Relaxed structures: Fm-3m RbI(110) on Pn-3m SiC2N4(110)

3 cells of RbI(110) on 2 of SiC2N4(110), with [1-1-2] along [1-10]; the film is strained by +4.8% and +4.8% in the plane and −3.7% along its normal. The learned potential PET-MAD placed the film on the substrate, for up to three pairs of terminations. DFT then relaxed up to 6 Å on each side of the interface, with the rest of the substrate held and the rest of the film rigid, and the same atoms of each slab alone.

The strained slab of Fm-3m RbI(110) alone (21 I and 21 Rb atoms), relaxed in r2SCAN+rVV10:
42
Lattice="0 9.3895 0 -13.2788 0 0 0 0 28" pbc="T T F"
I -6.418 2.624 6.573
I -10.852 5.749 6.573
I -2.003 8.871 6.574
Rb -13.067 2.613 6.652
Rb -4.198 5.765 6.657
Rb -8.634 8.882 6.651
Rb -8.626 4.184 8.945
I -10.846 1.057 8.975
Rb -4.205 1.054 8.959
I -1.998 4.178 8.976
Rb -13.059 7.305 8.953
I -6.419 7.32 8.981
Rb -13.063 2.612 11.516
I -6.424 2.612 11.516
I -10.85 5.742 11.516
Rb -4.211 5.742 11.516
Rb -8.637 8.872 11.516
I -1.998 8.872 11.516
I -10.85 1.047 14.007
Rb -4.211 1.047 14.007
Rb -8.637 4.177 14.007
I -1.998 4.177 14.007
Rb -13.063 7.307 14.007
I -6.424 7.307 14.007
Rb -13.063 2.612 16.497
I -6.424 2.612 16.497
I -10.85 5.742 16.497
Rb -4.211 5.742 16.497
Rb -8.637 8.872 16.497
I -1.998 8.872 16.497
I -10.846 1.057 19.047
Rb -4.201 1.057 19.049
Rb -8.627 4.186 19.049
I -1.994 4.186 19.047
Rb -13.053 7.316 19.049
I -6.42 7.316 19.047
Rb -13.06 2.619 21.358
I -6.422 2.62 21.427
Rb -4.207 5.749 21.358
I -10.848 5.75 21.427
Rb -8.633 8.879 21.358
I -1.996 8.88 21.427
